Relaxed structures: Pmn21 Cu2ZnSiS4(010) on Fd-3m ZnAl2S4(111)

2 cells of Cu2ZnSiS4(010) on 2 of ZnAl2S4(111), with [100] along [1-10]; the film is strained by +0.2% and −3.1% in the plane and +1.6% along its normal. The learned potential PET-MAD placed the film on the substrate, for up to three pairs of terminations. DFT then relaxed up to 6 Å on each side of the interface, with the rest of the substrate held and the rest of the film rigid, and the same atoms of each slab alone.

The interface (32 Al, 24 Cu, 112 S, 12 Si and 28 Zn atoms), relaxed in r2SCAN+rVV10:
208
Lattice="-3.5291 6.1126 0 -10.5874 -6.1126 0 0 0 56" pbc="T T F"
Al -7.093 4.054 7.536
Zn -3.343 2.145 8.182
S -12.106 -2.916 8.259
S -8.985 -2.914 8.304
S -10.545 -0.215 8.307
S -3.549 -0.081 8.418
Zn -10.836 1.893 8.401
S -8.785 3.069 8.426
S -5.378 3.071 8.417
S -7.033 0.005 8.527
S -3.549 6.099 8.481
Al -10.546 -4.05 9.66
Al -12.31 -0.998 9.66
Al -8.848 -1.034 9.7
Al -5.424 -0.991 9.892
Al -7.098 1.902 9.89
Al -5.151 5.176 9.883
S -7.049 4.075 11.026
S -10.593 -2.041 11.06
S -8.965 -5.177 11.172
S -7.094 -1.911 11.227
S -8.733 0.922 11.23
S -5.387 0.963 11.234
S -1.633 0.988 11.199
S -3.49 4.203 11.2
Zn -7.117 -4.108 11.988
Zn -3.49 2.06 12.003
Al -7.058 0 12.679
Al 0 0 12.679
Zn -10.587 -2.038 13.4
Zn -3.529 -2.037 13.4
S -10.587 -4.225 14.173
S -12.482 -0.944 14.173
S -8.693 -0.944 14.173
S -5.423 -0.944 14.173
S -1.635 -0.944 14.173
S -7.058 1.888 14.173
S -7.058 -4.075 14.279
S -3.529 2.037 14.279
Al -8.823 -5.094 15.561
Al -7.058 -2.038 15.561
Al -8.823 1.019 15.561
Al -5.294 1.019 15.561
Al -1.765 1.019 15.561
Al -3.529 4.075 15.561
S -7.058 0 16.843
S 0 0 16.843
S -8.693 -3.131 16.949
S -5.423 -3.131 16.949
S -10.587 0.15 16.949
S -3.529 0.15 16.949
S -5.164 2.981 16.949
S -1.894 2.981 16.949
Zn -10.587 -2.038 17.722
Zn -3.529 -2.037 17.722
Al -7.058 -4.075 18.442
Al -3.529 2.037 18.442
Zn -7.058 0 19.163
Zn 0 0 19.163
S -8.693 -5.019 19.936
S -7.058 -2.188 19.936
S -8.953 1.094 19.936
S -5.164 1.094 19.936
S -1.894 1.094 19.936
S -3.529 3.925 19.936
S -10.587 -2.038 20.042
S -3.529 -2.037 20.042
Al -8.823 -3.056 21.324
Al -5.294 -3.056 21.324
Al -10.587 0 21.324
Al -3.529 0 21.324
Al -5.294 3.056 21.324
Al -1.765 3.056 21.324
S -7.058 -4.075 22.606
S -3.529 2.037 22.606
S -10.587 -3.925 22.712
S -12.222 -1.094 22.712
S -8.953 -1.094 22.712
S -5.164 -1.094 22.712
S -1.894 -1.094 22.712
S -7.058 2.187 22.712
Zn -7.058 0 23.485
Zn 0 0 23.485
Al -10.587 -2.038 24.206
Al -3.529 -2.037 24.206
Zn -7.089 -4.094 24.907
Zn -3.511 2.047 24.928
S -12.212 -2.975 25.683
S -8.969 -3.011 25.699
S -5.183 -2.992 25.658
S -10.62 -0.152 25.703
S -3.519 -0.151 25.717
S -5.419 3.142 25.714
S -10.572 -6.094 25.795
S -7.03 0.006 25.821
Al -8.893 -1.07 27.003
Al -7.064 2.104 27.035
Al -12.403 -1.054 27.147
Al -5.24 -1.064 27.051
Al -10.655 -4.099 27.157
Al -1.73 -0.991 27.159
S -8.722 0.975 28.333
S -10.601 -2.049 28.431
S -7.052 -1.942 28.377
S -7.117 4.038 28.439
S -3.538 4.269 28.449
S -8.988 -5.171 28.546
S -1.609 0.908 28.491
S -5.426 0.916 28.585
Zn -3.393 2.125 28.74
Zn -10.625 1.991 28.998
Al -7.269 -0.106 29.633
Cu -10.677 -2.08 30.699
Cu -7.097 4.008 30.724
Cu -9.261 -5.304 30.779
Cu -5.421 0.889 30.951
S -3.487 2.081 31.245
S -5.143 5.08 31.166
S -8.702 -0.919 31.251
S -10.572 1.95 31.352
S -12.376 -1.1 31.969
S -7.109 2.053 31.993
S -10.443 -3.946 32.223
S -5.095 -1.005 32.234
Si -3.681 3.994 32.161
Zn -1.807 0.911 32.31
Si -8.945 0.968 32.267
Zn -7.083 -2.139 32.452
Zn -11.605 -0.621 34.089
Zn -6.218 2.498 34.138
S -9.554 0.548 34.238
S -4.215 3.629 34.203
Si -9.826 -3.664 34.262
Si -4.481 -0.584 34.284
S -2.647 0.472 34.425
S -7.976 -2.592 34.477
S -9.581 -5.486 35.369
S -11.275 -2.545 35.381
S -4.286 -2.427 35.368
Cu -7.95 -0.528 35.398
S -5.975 0.518 35.36
Cu -9.709 2.487 35.389
Cu -2.664 2.514 35.391
Cu -4.417 5.536 35.384
S -8.726 -0.91 37.497
S -10.414 2.014 37.499
S -3.432 2.146 37.497
S -5.121 5.071 37.499
Cu -8.903 -5.132 37.561
Cu -10.635 -2.136 37.556
Cu -3.609 -2.075 37.561
Cu -5.341 0.92 37.556
S -12.386 -1.071 38.55
Si -8.941 0.914 38.588
S -7.092 1.985 38.55
Si -3.648 3.97 38.588
Zn -7.199 -2.151 38.731
Zn -1.905 0.905 38.731
S -10.47 -4.037 38.81
S -5.176 -0.98 38.81
S -9.588 0.55 40.587
S -4.294 3.607 40.587
Zn -11.608 -0.619 40.672
Zn -6.314 2.437 40.672
Si -9.825 -3.67 40.811
Si -4.532 -0.614 40.811
S -7.977 -2.598 40.852
S -2.683 0.458 40.852
Cu -8.023 -0.542 41.84
Cu -9.75 2.451 41.843
Cu -2.73 2.514 41.84
Cu -4.457 5.507 41.843
S -9.608 -5.494 41.904
S -11.297 -2.57 41.901
S -4.314 -2.438 41.904
S -6.003 0.487 41.901
Cu -10.627 -2.156 44.049
S -8.727 -0.932 43.968
Cu -5.333 0.9 44.049
S -10.439 2.041 43.97
S -3.433 2.125 43.968
S -5.146 5.097 43.97
Cu -8.912 -5.119 44.054
Cu -3.618 -2.063 44.054
S -12.395 -1.076 45.003
Si -8.953 0.916 45.009
S -7.101 1.98 45.003
Si -3.659 3.973 45.009
S -10.452 -4.028 45.328
Zn -7.182 -2.135 45.254
S -5.159 -0.972 45.328
Zn -1.888 0.921 45.254
S -9.632 0.53 46.99
S -4.338 3.586 46.99
Zn -11.692 -0.659 47.174
Zn -6.399 2.398 47.174
Si -9.857 -3.678 47.373
S -7.989 -2.598 47.404
Si -4.563 -0.621 47.373
S -2.695 0.458 47.404
Cu -7.79 -0.414 47.766
Cu -9.525 2.599 47.762
Cu -2.496 2.642 47.766
Cu -4.231 5.655 47.762
S -9.559 -5.462 48.489
S -11.255 -2.526 48.484
S -4.265 -2.406 48.489
S -5.961 0.53 48.484

The strained slab of Pmn21 Cu2ZnSiS4(010) alone (24 Cu, 48 S, 12 Si and 12 Zn atoms), relaxed in r2SCAN+rVV10:
96
Lattice="-3.5291 6.1126 0 -10.5874 -6.1126 0 0 0 30.72" pbc="T T F"
S -8.681 -0.9 6.58
S -10.385 2.053 6.58
S -3.387 2.156 6.579
S -5.091 5.109 6.58
Cu -10.438 -2.003 7.266
Cu -12.22 1.083 7.264
Cu -5.144 1.053 7.266
Cu -6.926 4.139 7.264
S -12.41 -1.084 7.665
Si -8.99 0.89 7.689
S -7.116 1.972 7.664
Si -3.696 3.946 7.689
Zn -7.266 -2.189 7.882
Zn -1.972 0.867 7.882
S -10.514 -4.065 8.053
S -5.22 -1.008 8.053
S -9.574 0.55 9.733
S -4.28 3.607 9.733
Zn -11.593 -0.613 9.808
Zn -6.299 2.443 9.808
Si -9.842 -3.678 10.047
S -7.989 -2.611 10.045
Si -4.548 -0.622 10.047
S -2.696 0.445 10.045
Cu -8.036 -0.546 11.008
Cu -9.754 2.43 11.01
Cu -2.742 2.51 11.008
Cu -4.46 5.486 11.01
S -9.615 -5.529 11.088
S -11.332 -2.555 11.085
S -4.321 -2.473 11.088
S -6.038 0.501 11.085
Cu -8.912 -5.141 13.222
Cu -10.644 -2.145 13.216
Cu -3.619 -2.084 13.222
S -8.735 -0.92 13.157
Cu -5.351 0.911 13.216
S -10.424 2.005 13.159
S -3.441 2.137 13.157
S -5.13 5.061 13.159
S -12.395 -1.081 14.21
Si -8.951 0.905 14.248
S -7.102 1.976 14.21
Si -3.657 3.961 14.248
Zn -7.208 -2.16 14.391
Zn -1.914 0.896 14.391
S -10.479 -4.046 14.471
S -5.185 -0.99 14.471
S -9.597 0.541 16.248
S -4.303 3.597 16.248
Zn -11.617 -0.629 16.332
Zn -6.324 2.428 16.332
Si -9.835 -3.68 16.471
S -7.986 -2.608 16.513
Si -4.541 -0.623 16.471
S -2.692 0.449 16.513
Cu -8.033 -0.552 17.5
Cu -9.759 2.441 17.503
Cu -2.739 2.505 17.5
Cu -4.466 5.498 17.503
S -9.617 -5.503 17.564
S -11.306 -2.579 17.561
S -4.323 -2.447 17.564
S -6.013 0.477 17.561
S -8.736 -0.941 19.628
S -10.449 2.031 19.63
S -3.442 2.115 19.628
S -5.155 5.088 19.63
Cu -8.921 -5.128 19.714
Cu -10.636 -2.166 19.709
Cu -3.627 -2.072 19.714
Cu -5.343 0.891 19.709
S -12.404 -1.085 20.663
Si -8.962 0.907 20.669
S -7.11 1.971 20.663
Si -3.668 3.963 20.669
Zn -7.191 -2.145 20.914
Zn -1.897 0.912 20.914
S -10.461 -4.037 20.989
S -5.168 -0.981 20.989
S -9.641 0.52 22.65
S -4.347 3.577 22.65
Zn -11.701 -0.668 22.834
Zn -6.408 2.388 22.834
Si -9.866 -3.687 23.033
Si -4.573 -0.631 23.033
S -7.998 -2.608 23.064
S -2.704 0.449 23.064
Cu -7.799 -0.423 23.426
Cu -9.534 2.59 23.422
Cu -2.505 2.633 23.426
Cu -4.24 5.646 23.422
S -9.568 -5.471 24.149
S -11.264 -2.536 24.145
S -4.274 -2.415 24.149
S -5.97 0.521 24.145
